Relaxed structures from a DFT study of As on N's site next to a vacancy of N in GaN (P63mc)

They can include metastable forms, forms that only their symmetry keeps from distorting, and reference structures, such as a clean host or a free molecule. Many lattices were held, and may come from another functional. Learned potentials proposed many of the starting structures, and made any amorphous part.

A supercell with the defect (1 As, 78 Ga and 76 N atoms, net moment 1 μB), relaxed in HSE06:
155
Lattice="11.1438 -2.7574 5.1846 -1.592 -8.2721 10.3692 6.3679 -5.5148 -10.3692" pbc="T T T"
N 7.954 -6.421 -8.425
Ga 6.372 -7.333 -7.772
N 4.756 -4.605 -5.856
N 6.401 -7.317 -5.807
N 9.517 -7.327 -5.802
N 12.709 -7.342 -5.801
Ga 6.388 -9.163 -5.183
Ga 9.541 -9.176 -5.175
Ga 4.802 -6.426 -5.17
Ga 11.111 -6.424 -5.164
Ga 7.961 -6.325 -5.17
N 6.316 -3.639 -3.357
N 6.373 -9.225 -3.237
N 9.555 -9.232 -3.229
N 12.735 -9.19 -3.228
N 15.915 -9.197 -3.238
N 4.871 -6.451 -3.207
N 11.046 -6.449 -3.201
N 3.188 -3.689 -3.237
Ga 7.958 -4.692 -3.135
Ga 4.774 -10.12 -2.597
Ga 7.962 -10.134 -2.592
Ga 11.157 -10.128 -2.591
Ga 14.329 -10.108 -2.584
Ga 12.688 -7.355 -2.584
Ga 15.886 -7.361 -2.617
Ga 4.799 -4.594 -2.603
Ga 6.477 -7.413 -2.539
Ga 9.446 -7.418 -2.535
As 7.962 -4.671 -0.824
N 6.354 -12.869 -0.641
N 4.748 -10.142 -0.649
N 7.962 -10.127 -0.638
N 11.182 -10.149 -0.639
N 14.351 -10.105 -0.626
N 6.32 -7.451 -0.594
N 9.6 -7.457 -0.589
N 3.185 -7.353 -0.638
N 12.731 -7.357 -0.635
N 4.684 -4.592 -0.641
N 11.237 -4.596 -0.643
N 3.169 -1.836 -0.64
Ga 4.747 -11.968 -0.013
Ga 7.956 -11.956 -0.014
Ga 11.164 -11.976 -0.006
Ga 14.336 -11.945 -0.001
Ga 6.336 -9.269 0.007
Ga 9.594 -9.274 0.016
Ga 12.753 -9.194 0.004
Ga 4.774 -6.432 0.01
Ga 11.144 -6.436 0.01
Ga 14.326 -6.438 -0.007
Ga 3.122 -3.672 0.006
Ga 1.582 -0.917 -0.005
Ga 7.961 -6.725 0.13
Ga 6.163 -3.572 0.066
N 11.155 -11.956 1.946
N 4.742 -11.944 1.931
N 7.97 -11.94 1.932
N 3.171 -9.184 1.94
N 9.536 -14.707 1.953
N 14.336 -11.947 1.955
N 6.364 -9.203 1.951
N 9.579 -9.208 1.963
N 12.768 -9.2 1.96
N 7.96 -6.493 2.041
N 1.589 -6.429 1.955
N 4.772 -6.429 1.967
N 11.147 -6.439 1.964
N 3.169 -3.665 1.966
N 6.332 -3.659 1.998
N 9.58 -3.669 1.992
Ga 6.358 -12.84 2.529
Ga 9.559 -12.869 2.572
Ga 12.742 -12.871 2.587
Ga 4.761 -10.102 2.568
Ga 7.969 -10.101 2.575
Ga 11.171 -10.124 2.598
Ga 14.374 -10.11 2.598
Ga 3.176 -7.351 2.591
Ga 6.341 -7.374 2.629
Ga 9.578 -7.377 2.631
Ga 12.744 -7.358 2.595
Ga 1.582 -4.592 2.6
Ga 4.752 -4.596 2.62
Ga 7.956 -4.604 2.56
Ga 11.163 -4.607 2.613
Ga 3.166 -1.825 2.603
Ga 6.352 -1.82 2.619
N 9.568 -12.873 4.516
N 12.734 -12.869 4.54
N 6.368 -12.771 4.452
N 1.629 -10.115 4.54
N 4.776 -10.064 4.508
N 7.974 -10.059 4.513
N 11.148 -10.115 4.55
N 12.701 -7.356 4.548
N 3.182 -7.341 4.544
N 1.595 -4.586 4.55
N 7.947 -4.596 4.529
N 14.301 -15.633 4.553
N 6.353 -7.348 4.57
N 9.555 -7.347 4.574
N 4.762 -4.585 4.565
N 11.138 -4.598 4.557
Ga 4.729 -11.898 5.08
Ga 8.003 -11.895 5.084
Ga 12.714 -14.703 5.19
Ga 11.146 -11.952 5.184
Ga 14.32 -11.949 5.176
Ga 3.197 -9.176 5.183
Ga 6.372 -9.188 5.183
Ga 9.564 -9.182 5.193
Ga 12.737 -9.193 5.184
Ga 1.599 -6.424 5.185
Ga 4.767 -6.428 5.197
Ga 7.952 -6.43 5.182
Ga 11.132 -6.429 5.204
Ga 6.361 -3.673 5.184
Ga 9.537 -3.686 5.177
N 8.013 -11.91 7.014
N 12.693 -14.706 7.137
N 11.139 -11.956 7.134
N 3.187 -9.191 7.134
N 6.373 -9.203 7.138
N 9.557 -9.183 7.143
N 1.591 -6.451 7.137
N 4.782 -6.448 7.145
N 7.958 -6.429 7.14
N 11.143 -6.417 7.154
Ga 9.528 -12.865 7.768
Ga 12.73 -12.866 7.772
Ga 1.604 -10.121 7.772
Ga 4.78 -10.123 7.764
Ga 7.965 -10.122 7.767
Ga 11.141 -10.114 7.774
Ga -0.001 -7.363 7.773
Ga 3.186 -7.362 7.774
Ga 6.377 -7.365 7.777
Ga 9.553 -7.344 7.777
N 4.733 -10.052 9.726
N 11.161 -10.104 9.731
N 8.013 -10.049 9.726
N 6.388 -7.367 9.73
N 3.18 -7.338 9.726
N 9.576 -7.315 9.729
Ga 11.207 -11.945 10.368
Ga 8.167 -11.842 10.431
Ga 3.151 -9.157 10.366
Ga 6.374 -9.207 10.368
Ga 9.588 -9.142 10.365
N 11.156 -11.956 12.324
N 6.362 -9.2 12.327
N 9.552 -9.198 12.322
Ga 7.956 -10.104 12.977
